Relaxed structures from a DFT study of interstitial Ni at the C core of the basal 30° Shockley partial in SiC (P63mc)

They can include metastable forms and reference structures, such as a clean host or a free molecule. Learned potentials proposed many of the starting structures, and made any amorphous part.

The defect in the dipole's cell (C448NiSi448), relaxed in r2SCAN:
897
Lattice="19.1785 -20.1684 -0.681 18.2296 20.1684 0.7312 0 0 12.3107" pbc="T T T"
Si 20.819 -2.199 0.132
C 15.4 -0.327 0.081
C 17.269 -17.957 0.192
Si 20.834 -17.332 0.197
C 20.897 -5.353 0.241
Si 19.106 -4.728 0.227
C 19.053 -2.833 0.156
C 24.432 -2.8 0.184
Si 15.499 -2.217 0.184
Si 26.209 -2.137 0.196
C 15.552 -15.435 0.285
C 20.886 -15.442 0.25
Si 19.113 -14.809 0.26
C 19.14 -12.913 0.291
C 24.501 -12.925 0.315
Si 15.585 -12.289 0.324
Si 20.925 -12.289 0.292
C 15.593 -10.405 0.324
C 20.932 -10.398 0.303
Si 17.369 -9.773 0.301
Si 22.714 -9.762 0.324
C 17.363 -7.88 0.283
C 22.706 -7.86 0.317
Si 15.584 -7.264 0.296
Si 20.919 -7.244 0.283
C 15.564 -5.379 0.268
Si 13.784 -4.765 0.302
Si 24.473 -4.696 0.278
C 13.755 -2.874 0.254
Si 10.218 -2.38 0.268
C 13.805 -12.905 0.363
C 10.256 -10.394 0.426
C 26.287 -10.402 0.385
Si 12.036 -9.778 0.374
C 12.033 -7.897 0.353
Si 10.251 -7.294 0.412
Si 26.285 -7.211 0.392
C 10.246 -5.424 0.413
C 26.28 -5.299 0.359
Si 28.07 -9.767 0.452
C 28.066 -7.854 0.478
Si 8.47 -4.802 0.492
Si 29.895 -4.698 0.544
C 8.467 -2.928 0.526
C 31.673 -5.35 0.597
C 29.94 -2.801 0.604
Si 8.682 0.251 0.596
C 3.219 -2.845 0.668
Si 4.998 -2.223 0.653
Si 31.753 -2.191 0.69
C 5.076 -0.328 0.755
C 31.88 -0.297 0.837
Si 3.325 0.313 0.781
Si 35.42 0.321 0.839
Si 30.142 0.344 0.91
C 3.424 2.203 0.876
Si 7.051 2.789 0.941
C 8.85 2.119 0.992
C 30.202 2.242 1.025
Si 33.739 2.845 0.962
C 7.09 4.687 0.999
Si 5.303 5.339 0.966
Si 7.111 7.862 1.042
Si 28.48 2.971 1.142
Si 10.698 5.299 1.125
Si 32.017 5.374 1.069
C 10.69 7.214 1.126
C 28.49 4.826 1.163
Si 26.71 5.419 1.24
C 26.708 7.296 1.231
Si 12.472 7.855 1.207
Si 28.487 7.902 1.172
C 12.464 9.756 1.217
Si 24.925 10.397 1.227
C 24.927 12.278 1.222
Si 12.472 12.924 1.249
C 24.998 2.252 1.315
C 12.499 4.687 1.261
C 23.182 4.752 1.322
Si 16.078 5.352 1.328
Si 21.404 5.372 1.342
C 16.053 7.248 1.284
C 21.384 7.264 1.309
Si 17.828 7.877 1.305
Si 23.153 7.896 1.284
C 17.818 9.766 1.293
C 23.149 9.775 1.265
Si 14.248 10.391 1.262
Si 19.596 10.399 1.292
C 14.253 12.292 1.283
C 19.603 12.293 1.3
Si 17.827 12.915 1.309
Si 23.157 12.907 1.27
C 17.852 14.805 1.34
C 23.173 14.79 1.301
Si 16.08 15.439 1.339
Si 21.409 15.431 1.338
Si 25.074 0.352 1.437
C 14.349 2.198 1.422
C 19.707 2.216 1.427
Si 12.529 2.789 1.36
Si 17.919 2.838 1.426
Si 23.224 2.865 1.371
C 17.866 4.727 1.359
C 16.131 17.334 1.401
Si 17.921 17.964 1.419
C 23.343 -0.297 1.526
Si 19.808 0.321 1.534
C 18.001 19.859 1.497
C 18.06 -0.32 1.573
Si 14.463 0.311 1.596
C 19.93 -17.959 1.722
Si 18.166 -17.329 1.74
C 16.394 -2.845 1.728
C 21.731 -2.822 1.694
Si 18.151 -2.209 1.683
Si 23.502 -2.181 1.688
C 12.73 -0.347 1.66
C 18.215 -15.439 1.794
Si 16.446 -14.806 1.824
Si 21.791 -14.814 1.798
C 21.818 -12.915 1.829
Si 18.251 -12.29 1.834
C 18.26 -10.402 1.839
Si 20.038 -9.767 1.838
C 14.695 -7.883 1.845
C 20.031 -7.871 1.824
Si 18.248 -7.253 1.815
C 18.226 -5.365 1.778
C 23.582 -5.334 1.819
Si 16.441 -4.74 1.789
Si 21.782 -4.717 1.774
C 27.207 -2.721 1.816
Si 12.874 -2.263 1.794
Ni 10.836 -0.894 1.802
C 16.471 -12.913 1.854
Si 12.924 -12.277 1.913
Si 23.605 -12.292 1.851
C 12.928 -10.4 1.905
C 23.609 -10.395 1.869
Si 14.702 -9.773 1.865
Si 25.393 -9.759 1.914
C 25.387 -7.847 1.92
Si 12.913 -7.27 1.88
Si 23.597 -7.23 1.861
C 12.893 -5.383 1.862
Si 11.107 -4.777 1.94
Si 27.191 -4.654 1.904
C 11.092 -2.89 1.926
Si 9.364 -9.778 1.973
C 9.361 -7.902 1.96
Si 7.588 -7.28 2.022
Si 28.965 -7.223 2.034
C 7.596 -5.405 2.047
C 28.975 -5.317 2.051
Si 5.837 -4.751 2.106
Si 7.671 -2.261 2.121
Si 29.052 -2.159 2.144
Si 32.581 -4.722 2.16
C 5.878 -2.856 2.166
C 32.631 -2.825 2.228
Si 2.347 -2.208 2.218
C 7.837 -0.369 2.213
Si 34.431 -2.201 2.267
C 2.419 -0.313 2.296
Si 0.666 0.319 2.318
Si 6.025 0.289 2.285
Si 27.635 0.55 2.347
C 34.52 -0.306 2.366
Si 32.762 0.329 2.402
C 6.125 2.177 2.448
Si 4.343 2.821 2.432
C 29.274 -0.293 2.455
C 32.845 2.219 2.496
C 4.393 4.714 2.489
Si 9.78 2.733 2.626
Si 31.092 2.861 2.566
C 9.79 4.651 2.629
C 31.125 4.75 2.614
Si 8 5.313 2.562
C 8.007 7.225 2.586
C 27.62 2.368 2.705
Si 29.37 5.417 2.694
C 29.376 7.294 2.703
Si 9.792 7.852 2.655
C 9.787 9.757 2.681
Si 11.569 10.394 2.747
Si 25.852 2.917 2.824
C 25.827 4.79 2.798
Si 13.396 5.334 2.802
Si 24.054 5.396 2.844
C 13.376 7.235 2.762
C 24.043 7.281 2.821
Si 15.155 7.868 2.812
Si 20.493 7.884 2.846
Si 25.817 7.902 2.777
C 15.144 9.761 2.807
C 20.485 9.77 2.83
C 25.814 9.775 2.758
Si 16.925 10.395 2.829
Si 22.261 10.402 2.809
C 11.569 12.302 2.773
C 16.931 12.292 2.843
C 22.267 12.29 2.811
Si 15.152 12.916 2.831
Si 20.495 12.915 2.839
C 11.614 2.164 2.914
C 22.357 2.23 2.93
C 15.192 4.718 2.869
C 20.528 4.736 2.893
Si 18.746 5.362 2.89
C 18.721 7.256 2.851
C 15.178 14.808 2.863
C 20.516 14.802 2.871
Si 18.748 15.436 2.889
C 18.794 17.33 2.947
C 26.055 -0.247 2.99
Si 22.447 0.335 3.045
C 17.04 2.208 2.975
Si 15.242 2.829 2.951
Si 20.578 2.848 2.952
C 15.405 -0.331 3.131
C 20.701 -0.311 3.092
Si 17.152 0.312 3.088
C 19.051 -2.833 3.237
Si 20.816 -2.199 3.212
C 17.269 -17.957 3.269
Si 20.834 -17.332 3.273
C 20.887 -15.441 3.327
Si 19.113 -14.809 3.337
C 15.563 -5.377 3.343
C 20.896 -5.353 3.32
Si 19.105 -4.729 3.306
C 13.75 -2.871 3.337
C 24.449 -2.787 3.261
Si 15.497 -2.219 3.258
Si 26.237 -2.118 3.28
C 15.552 -15.434 3.362
C 13.806 -12.905 3.441
C 19.14 -12.913 3.368
C 24.498 -12.921 3.393
Si 15.585 -12.289 3.4
Si 20.925 -12.289 3.369
C 15.592 -10.404 3.399
C 20.932 -10.398 3.38
Si 17.369 -9.773 3.378
Si 22.713 -9.762 3.402
C 12.032 -7.895 3.431
C 17.362 -7.88 3.359
C 22.705 -7.862 3.395
Si 15.583 -7.262 3.374
Si 20.918 -7.244 3.361
C 26.283 -5.299 3.435
Si 13.783 -4.762 3.382
Si 24.479 -4.689 3.355
Si 11.762 0.3 3.364
C 10.256 -10.391 3.504
C 26.287 -10.402 3.463
Si 12.036 -9.777 3.45
Si 28.07 -9.766 3.529
Si 10.251 -7.291 3.485
Si 26.285 -7.21 3.469
C 10.245 -5.422 3.491
C 28.067 -7.854 3.555
Si 8.476 -4.791 3.586
Si 29.893 -4.699 3.626
Si 10.212 -2.287 3.629
C 31.672 -5.35 3.675
C 8.469 -2.918 3.654
C 3.219 -2.844 3.739
C 29.936 -2.803 3.694
Si 4.999 -2.221 3.722
Si 31.748 -2.187 3.775
C 5.082 -0.325 3.799
Si 3.327 0.313 3.838
C 31.86 -0.293 3.933
Si 8.578 0.277 3.877
Si 35.422 0.321 3.916
Si 30.102 0.352 4.005
C 3.426 2.203 3.95
Si 7.031 2.81 4.027
Si 33.739 2.846 4.039
Si 5.297 5.347 4.045
C 8.804 2.151 4.091
C 30.205 2.24 4.109
C 7.079 4.701 4.078
Si 32.018 5.374 4.146
Si 7.11 7.862 4.12
Si 28.474 2.927 4.229
C 28.486 4.802 4.244
Si 10.699 5.302 4.201
C 10.69 7.216 4.203
Si 28.487 7.905 4.25
C 10.181 -0.473 4.279
C 12.506 4.703 4.337
Si 26.712 5.414 4.318
C 26.709 7.293 4.309
Si 12.473 7.856 4.285
C 12.465 9.756 4.295
C 23.149 9.775 4.343
Si 14.249 10.392 4.34
Si 24.926 10.398 4.304
C 24.927 12.279 4.299
Si 12.472 12.924 4.327
Si 23.157 12.908 4.345
C 24.998 2.261 4.389
Si 12.542 2.816 4.435
Si 23.225 2.866 4.446
C 17.865 4.726 4.437
C 23.182 4.753 4.399
Si 16.077 5.351 4.407
Si 21.405 5.373 4.419
C 16.052 7.248 4.363
C 21.384 7.265 4.387
Si 17.828 7.877 4.383
Si 23.153 7.896 4.361
C 17.818 9.766 4.37
Si 19.596 10.399 4.37
C 14.253 12.292 4.36
C 19.603 12.292 4.378
Si 17.827 12.916 4.387
C 17.852 14.805 4.418
C 23.173 14.792 4.374
Si 16.081 15.439 4.417
Si 21.409 15.432 4.413
Si 25.113 0.37 4.497
C 14.358 2.196 4.495
C 19.705 2.216 4.506
Si 17.917 2.837 4.505
C 16.132 17.334 4.478
Si 17.921 17.964 4.496
C 23.364 -0.289 4.586
Si 19.799 0.32 4.613
C 18.001 19.859 4.576
C 18.044 -0.319 4.654
Si 14.533 0.3 4.661
C 19.932 -17.959 4.799
Si 18.166 -17.329 4.817
C 16.387 -2.843 4.808
C 21.735 -2.82 4.768
Si 18.146 -2.208 4.762
Si 23.507 -2.174 4.761
C 12.842 -0.367 4.767
C 18.215 -15.439 4.871
Si 16.445 -14.806 4.902
Si 21.787 -14.809 4.877
C 16.47 -12.912 4.932
C 21.816 -12.912 4.907
Si 18.251 -12.29 4.912
Si 23.605 -12.292 4.93
C 18.259 -10.402 4.917
C 23.609 -10.395 4.948
Si 14.707 -9.778 4.943
Si 20.038 -9.768 4.916
C 14.705 -7.894 4.922
C 20.029 -7.871 4.902
Si 18.246 -7.253 4.893
Si 23.598 -7.229 4.937
C 12.925 -5.419 4.941
C 18.223 -5.364 4.856
C 23.583 -5.334 4.893
Si 16.437 -4.738 4.868
Si 21.785 -4.716 4.85
C 27.198 -2.731 4.897
Si 12.872 -2.259 4.879
Si 12.924 -12.276 4.99
C 12.928 -10.398 4.982
Si 25.393 -9.758 4.992
C 9.363 -7.895 5.039
C 25.388 -7.846 4.998
Si 12.928 -7.287 4.958
Si 11.151 -4.834 5.013
Si 27.188 -4.657 4.982
C 11.165 -3 5.025
Si 9.364 -9.774 5.052
Si 7.586 -7.28 5.1
Si 28.965 -7.224 5.112
C 7.588 -5.407 5.125
C 28.973 -5.321 5.13
Si 5.827 -4.756 5.184
Si 32.582 -4.723 5.237
C 5.839 -2.869 5.247
Si 7.596 -2.247 5.207
Si 29.022 -2.148 5.223
C 32.636 -2.827 5.304
Si 2.352 -2.208 5.295
Si 34.433 -2.201 5.344
C 7.6 -0.353 5.323
C 2.434 -0.312 5.372
C 34.526 -0.306 5.441
Si 0.672 0.318 5.395
Si 5.918 0.307 5.381
C 29.162 -0.263 5.516
Si 32.773 0.331 5.471
C 6.096 2.193 5.529
Si 4.329 2.835 5.513
C 32.848 2.22 5.573
Si 31.096 2.863 5.64
C 4.385 4.723 5.568
Si 8.001 5.313 5.639
Si 9.795 2.743 5.693
C 9.796 4.656 5.706
C 31.126 4.751 5.691
C 8.007 7.225 5.665
Si 9.792 7.852 5.732
C 27.591 2.372 5.778
Si 29.371 5.42 5.763
C 13.375 7.235 5.842
C 29.377 7.295 5.777
C 9.787 9.757 5.758
C 25.815 9.777 5.835
Si 11.569 10.394 5.824
Si 25.837 2.928 5.899
C 15.191 4.716 5.95
C 25.822 4.797 5.877
Si 13.396 5.334 5.885
Si 24.051 5.4 5.922
C 18.722 7.256 5.928
C 24.042 7.283 5.898
Si 15.155 7.869 5.89
Si 20.494 7.885 5.924
Si 25.817 7.903 5.853
C 15.144 9.761 5.885
C 20.486 9.771 5.907
Si 16.925 10.395 5.907
Si 22.262 10.402 5.887
C 11.569 12.302 5.851
C 16.931 12.292 5.92
C 22.267 12.291 5.888
Si 15.152 12.916 5.909
Si 20.495 12.915 5.917
C 15.178 14.807 5.94
C 20.517 14.803 5.948
C 10.232 -0.512 5.978
C 25.948 -0.285 6.046
C 11.637 2.157 5.958
C 22.361 2.23 6.007
Si 15.238 2.825 6.031
Si 20.58 2.847 6.029
C 20.529 4.736 5.97
Si 18.747 5.362 5.967
Si 18.749 15.437 5.966
C 18.796 17.332 6.024
Si 22.459 0.335 6.113
Si 27.59 0.553 6.141
C 17.037 2.207 6.057
C 15.398 -0.329 6.238
C 20.709 -0.311 6.164
Si 11.865 0.266 6.223
Si 17.148 0.312 6.184
C 17.269 -17.957 6.348
C 19.054 -2.834 6.312
C 24.432 -2.8 6.34
Si 15.494 -2.219 6.345
Si 20.819 -2.199 6.287
Si 20.832 -17.331 6.352
C 15.552 -15.435 6.441
C 20.885 -15.441 6.406
Si 19.112 -14.808 6.416
C 19.14 -12.913 6.446
Si 20.924 -12.289 6.447
C 17.362 -7.88 6.438
Si 20.919 -7.244 6.438
C 15.563 -5.376 6.424
C 20.897 -5.353 6.396
Si 19.106 -4.729 6.382
Si 24.473 -4.696 6.433
C 13.745 -2.865 6.426
Si 26.209 -2.137 6.352
C 13.805 -12.905 6.519
C 24.5 -12.924 6.471
Si 15.584 -12.289 6.479
C 15.592 -10.404 6.479
C 20.932 -10.397 6.458
C 26.287 -10.402 6.541
Si 12.036 -9.777 6.529
Si 17.369 -9.772 6.457
Si 22.713 -9.761 6.479
C 12.032 -7.895 6.509
C 22.706 -7.86 6.473
Si 15.583 -7.262 6.452
Si 26.285 -7.21 6.548
C 26.28 -5.299 6.514
Si 13.783 -4.758 6.463
Si 10.246 -2.32 6.509
C 10.257 -10.393 6.581
Si 28.07 -9.766 6.607
C 28.066 -7.854 6.633
Si 10.252 -7.288 6.569
C 10.248 -5.415 6.572
Si 8.476 -4.787 6.651
Si 29.895 -4.698 6.699
C 8.482 -2.908 6.696
C 31.673 -5.35 6.753
C 3.215 -2.845 6.823
C 29.94 -2.801 6.759
Si 4.992 -2.22 6.809
Si 31.753 -2.191 6.846
Si 8.654 0.249 6.78
C 5.061 -0.326 6.912
Si 3.317 0.314 6.937
C 31.88 -0.297 6.992
Si 35.419 0.321 6.994
C 3.421 2.205 7.032
Si 30.142 0.344 7.066
Si 7.045 2.791 7.098
Si 33.739 2.845 7.117
Si 5.301 5.34 7.122
C 8.841 2.119 7.152
C 30.202 2.242 7.181
C 7.088 4.688 7.154
Si 32.017 5.374 7.224
Si 7.111 7.862 7.197
Si 28.48 2.971 7.297
C 28.49 4.826 7.318
Si 10.698 5.3 7.28
C 10.69 7.215 7.281
Si 28.488 7.902 7.327
C 12.499 4.688 7.415
Si 26.71 5.419 7.395
C 16.053 7.248 7.44
C 26.708 7.296 7.386
Si 12.473 7.857 7.363
Si 23.153 7.896 7.439
C 12.464 9.757 7.373
C 17.818 9.766 7.448
C 23.148 9.775 7.421
Si 14.248 10.392 7.418
Si 19.596 10.399 7.448
Si 24.925 10.397 7.382
C 14.253 12.292 7.438
C 24.926 12.278 7.377
Si 12.472 12.924 7.404
Si 23.157 12.907 7.424
C 24.999 2.252 7.47
Si 12.526 2.791 7.509
Si 23.224 2.865 7.526
C 17.867 4.727 7.514
C 23.182 4.752 7.477
Si 16.079 5.352 7.484
Si 21.405 5.373 7.498
C 21.384 7.264 7.465
Si 17.828 7.877 7.46
C 19.602 12.293 7.455
Si 17.827 12.916 7.464
C 17.851 14.805 7.495
C 23.171 14.79 7.456
Si 16.08 15.439 7.495
Si 21.407 15.431 7.493
Si 25.074 0.352 7.592
C 14.343 2.191 7.577
C 19.708 2.216 7.583
Si 17.92 2.838 7.581
C 16.131 17.334 7.556
Si 17.92 17.964 7.573
C 18.062 -0.321 7.727
C 23.344 -0.297 7.681
Si 19.809 0.321 7.688
C 18.001 19.86 7.652
C 21.731 -2.822 7.849
Si 18.153 -2.21 7.838
Si 23.502 -2.181 7.843
C 12.678 -0.355 7.847
Si 14.461 0.298 7.753
C 19.929 -17.958 7.877
Si 18.165 -17.328 7.895
C 18.214 -15.439 7.949
C 18.226 -5.365 7.933
Si 16.443 -4.74 7.944
Si 21.783 -4.718 7.929
C 16.397 -2.847 7.883
Si 16.446 -14.806 7.979
Si 21.791 -14.814 7.954
C 16.471 -12.913 8.009
C 21.818 -12.915 7.984
Si 18.251 -12.29 7.99
Si 23.605 -12.292 8.007
C 18.26 -10.402 7.994
C 23.609 -10.395 8.025
Si 14.703 -9.773 8.021
Si 20.039 -9.767 7.993
C 14.695 -7.883 8
C 20.031 -7.871 7.979
Si 12.914 -7.27 8.036
Si 18.248 -7.253 7.97
Si 23.597 -7.23 8.016
C 12.896 -5.385 8.018
C 23.582 -5.334 7.974
C 27.207 -2.721 7.971
Si 12.834 -2.238 7.957
Si 12.924 -12.277 8.068
C 12.928 -10.4 8.06
Si 9.363 -9.778 8.128
Si 25.393 -9.759 8.07
C 9.36 -7.902 8.113
C 25.387 -7.847 8.076
Si 11.116 -4.768 8.094
Si 27.191 -4.654 8.059
C 11.075 -2.847 8.1
Si 7.587 -7.279 8.175
Si 28.965 -7.223 8.19
C 7.594 -5.404 8.199
C 28.975 -5.317 8.207
Si 5.835 -4.752 8.26
Si 32.581 -4.722 8.316
C 5.869 -2.858 8.321
Si 7.655 -2.259 8.275
Si 29.052 -2.159 8.299
C 32.632 -2.825 8.384
Si 2.343 -2.208 8.373
Si 34.431 -2.201 8.423
C 7.803 -0.367 8.366
Si 6.012 0.289 8.44
C 2.414 -0.313 8.453
C 34.52 -0.306 8.522
Si 0.663 0.32 8.474
Si 27.635 0.55 8.503
C 29.274 -0.293 8.61
Si 32.762 0.329 8.558
C 6.12 2.177 8.604
Si 4.34 2.822 8.588
C 4.392 4.715 8.645
C 32.845 2.219 8.651
Si 31.092 2.861 8.721
Si 8 5.311 8.717
C 8.008 7.224 8.742
Si 9.78 2.729 8.777
C 9.791 4.648 8.784
C 31.125 4.749 8.769
Si 29.37 5.417 8.849
Si 9.792 7.852 8.81
C 9.787 9.757 8.836
C 27.62 2.368 8.86
C 13.376 7.234 8.917
C 29.377 7.294 8.858
Si 25.817 7.901 8.932
C 25.814 9.775 8.913
Si 11.569 10.394 8.902
C 11.569 12.302 8.928
C 11.61 2.14 9.049
Si 25.852 2.917 8.98
C 15.192 4.716 9.023
C 20.528 4.736 9.048
C 25.827 4.79 8.953
Si 13.397 5.333 8.956
Si 18.746 5.362 9.045
Si 24.054 5.396 9
C 18.721 7.256 9.006
C 24.043 7.281 8.976
Si 15.155 7.868 8.967
Si 20.493 7.884 9.001
C 15.144 9.761 8.963
C 20.485 9.77 8.985
Si 16.925 10.395 8.985
Si 22.261 10.401 8.964
C 16.931 12.292 8.998
C 22.266 12.289 8.966
Si 15.152 12.916 8.987
Si 20.494 12.914 8.994
C 15.178 14.808 9.018
C 20.514 14.801 9.026
Si 18.747 15.436 9.044
C 26.055 -0.247 9.145
C 17.04 2.207 9.13
C 22.357 2.23 9.085
Si 15.242 2.826 9.104
Si 20.578 2.848 9.107
C 18.792 17.33 9.102
C 20.702 -0.311 9.247
Si 17.156 0.311 9.241
Si 22.448 0.335 9.201
C 15.412 -0.334 9.282
C 17.269 -17.957 9.425
Si 20.834 -17.332 9.428
C 19.053 -2.834 9.391
C 24.449 -2.787 9.416
Si 15.497 -2.223 9.409
Si 20.817 -2.199 9.367
Si 26.237 -2.118 9.435
Si 11.797 0.257 9.424
C 15.552 -15.434 9.518
C 20.887 -15.441 9.483
Si 19.112 -14.809 9.493
C 19.14 -12.913 9.524
C 24.499 -12.922 9.548
Si 20.925 -12.289 9.524
C 20.932 -10.398 9.535
Si 17.369 -9.773 9.534
C 17.363 -7.88 9.514
Si 15.584 -7.263 9.529
Si 20.918 -7.244 9.517
C 15.565 -5.378 9.498
C 20.897 -5.353 9.475
Si 13.786 -4.762 9.534
Si 19.106 -4.729 9.461
Si 24.479 -4.689 9.51
C 13.749 -2.871 9.48
C 13.806 -12.905 9.596
Si 15.585 -12.289 9.556
C 15.593 -10.405 9.554
C 26.287 -10.402 9.618
Si 12.036 -9.778 9.605
Si 22.713 -9.763 9.557
C 12.032 -7.897 9.585
C 22.705 -7.862 9.551
Si 10.251 -7.295 9.637
Si 26.285 -7.21 9.624
C 10.245 -5.425 9.64
C 26.283 -5.299 9.59
C 10.256 -10.393 9.658
Si 28.07 -9.767 9.685
C 28.067 -7.854 9.71
Si 8.474 -4.796 9.737
Si 10.229 -2.324 9.724
C 31.672 -5.35 9.831
Si 29.893 -4.699 9.782
C 8.473 -2.921 9.799
C 29.936 -2.803 9.849
C 3.215 -2.845 9.894
Si 4.993 -2.222 9.876
Si 31.748 -2.187 9.93
C 5.076 -0.327 9.955
Si 3.324 0.313 9.994
Si 8.588 0.262 9.999
C 31.86 -0.293 10.089
Si 35.421 0.321 10.072
C 3.425 2.203 10.106
Si 30.102 0.352 10.161
C 8.812 2.138 10.244
Si 7.035 2.803 10.181
Si 33.739 2.846 10.194
C 7.082 4.696 10.233
Si 5.299 5.344 10.2
C 10.221 -0.51 10.256
C 30.205 2.24 10.265
Si 32.018 5.374 10.302
Si 7.111 7.862 10.275
Si 28.474 2.927 10.384
C 28.486 4.802 10.4
Si 10.7 5.3 10.354
C 10.691 7.214 10.357
Si 12.473 7.855 10.44
Si 28.487 7.904 10.404
C 24.998 2.261 10.544
C 12.504 4.694 10.485
Si 26.712 5.414 10.474
C 16.052 7.247 10.517
C 21.383 7.265 10.542
C 26.709 7.293 10.464
Si 17.828 7.877 10.538
Si 23.153 7.896 10.517
C 12.465 9.755 10.45
C 17.818 9.766 10.526
C 23.148 9.775 10.498
Si 14.248 10.391 10.495
Si 19.596 10.399 10.526
Si 24.925 10.397 10.458
C 14.253 12.292 10.516
C 19.603 12.292 10.533
C 24.926 12.277 10.452
Si 12.472 12.924 10.482
Si 17.827 12.915 10.542
Si 23.157 12.907 10.5
C 23.171 14.79 10.528
C 14.36 2.194 10.648
Si 12.541 2.804 10.576
Si 23.225 2.866 10.601
C 17.865 4.726 10.592
C 23.182 4.753 10.554
Si 16.077 5.351 10.561
Si 21.405 5.373 10.575
C 17.852 14.805 10.574
Si 16.08 15.438 10.573
Si 21.407 15.431 10.568
C 16.132 17.334 10.634
C 23.364 -0.289 10.741
Si 25.113 0.369 10.652
C 19.706 2.216 10.661
Si 17.918 2.836 10.66
Si 17.921 17.964 10.652
C 18.001 19.859 10.732
C 18.046 -0.32 10.808
Si 14.543 0.299 10.81
Si 19.8 0.321 10.768
C 21.735 -2.82 10.924
Si 18.148 -2.208 10.916
Si 23.507 -2.174 10.916
C 12.852 -0.368 10.878
C 19.932 -17.96 10.955
Si 18.166 -17.33 10.973
C 18.215 -15.44 11.027
Si 21.789 -14.811 11.032
Si 18.247 -7.253 11.048
C 18.224 -5.364 11.012
C 23.583 -5.334 11.048
Si 16.439 -4.739 11.023
Si 21.785 -4.716 11.006
C 16.389 -2.843 10.96
Si 12.877 -2.263 11.023
Si 16.446 -14.806 11.057
C 16.47 -12.913 11.087
C 21.817 -12.913 11.062
Si 12.924 -12.276 11.145
Si 18.251 -12.29 11.067
Si 23.605 -12.293 11.085
C 12.929 -10.399 11.138
C 18.259 -10.402 11.072
C 23.61 -10.395 11.103
Si 14.708 -9.78 11.098
Si 20.038 -9.768 11.071
Si 25.393 -9.759 11.147
C 14.706 -7.897 11.077
C 20.03 -7.872 11.057
Si 12.93 -7.293 11.112
Si 23.598 -7.23 11.092
C 12.929 -5.427 11.093
Si 27.188 -4.657 11.137
C 11.174 -3.021 11.14
C 27.198 -2.731 11.052
Si 9.364 -9.776 11.206
C 9.362 -7.897 11.191
C 25.388 -7.846 11.153
Si 11.155 -4.852 11.161
Si 7.585 -7.285 11.253
Si 28.965 -7.224 11.268
C 7.585 -5.414 11.275
C 28.973 -5.321 11.285
Si 5.825 -4.759 11.337
Si 32.582 -4.723 11.392
C 5.837 -2.872 11.397
Si 7.593 -2.255 11.35
Si 29.022 -2.148 11.378
C 32.636 -2.828 11.459
Si 2.353 -2.209 11.451
Si 34.433 -2.201 11.499
C 7.614 -0.363 11.458
C 2.436 -0.313 11.53
Si 5.929 0.302 11.529
C 34.526 -0.306 11.597
Si 0.673 0.318 11.551
Si 32.773 0.331 11.627
C 29.162 -0.262 11.671
C 6.101 2.188 11.684
C 32.848 2.22 11.729
Si 4.333 2.832 11.668
C 4.388 4.721 11.723
Si 9.798 2.743 11.843
Si 31.096 2.863 11.796
C 31.126 4.751 11.846
Si 8.002 5.312 11.794
C 8.008 7.224 11.82
C 27.591 2.372 11.933
C 9.797 4.656 11.86
Si 29.371 5.42 11.918
C 29.377 7.295 11.932
Si 9.793 7.851 11.888
C 9.787 9.757 11.914
C 10.239 -0.507 12.002
C 25.822 4.797 12.032
Si 13.394 5.329 12.038
C 13.374 7.231 11.996
Si 15.154 7.867 12.045
Si 25.817 7.902 12.008
C 15.143 9.76 12.04
C 25.815 9.776 11.99
Si 11.569 10.394 11.979
Si 22.262 10.402 12.042
C 11.569 12.301 12.006
C 22.268 12.291 12.044
C 11.641 2.168 12.107
Si 25.837 2.928 12.054
C 15.191 4.716 12.103
C 20.529 4.736 12.126
Si 18.747 5.361 12.123
Si 24.051 5.4 12.077
C 18.721 7.256 12.083
C 24.041 7.283 12.053
Si 20.494 7.884 12.079
C 20.486 9.77 12.063
Si 16.925 10.395 12.062
C 16.931 12.291 12.076
Si 15.152 12.916 12.064
Si 20.495 12.915 12.072
C 15.178 14.807 12.096
C 20.517 14.802 12.104
Si 18.749 15.437 12.122
C 25.948 -0.285 12.201
C 17.038 2.208 12.211
C 22.361 2.23 12.162
Si 15.239 2.827 12.185
Si 20.58 2.847 12.184
C 18.797 17.331 12.18
C 20.709 -0.311 12.32
Si 11.885 0.296 12.306
Si 17.15 0.313 12.338
Si 22.459 0.335 12.268
Si 27.59 0.553 12.297
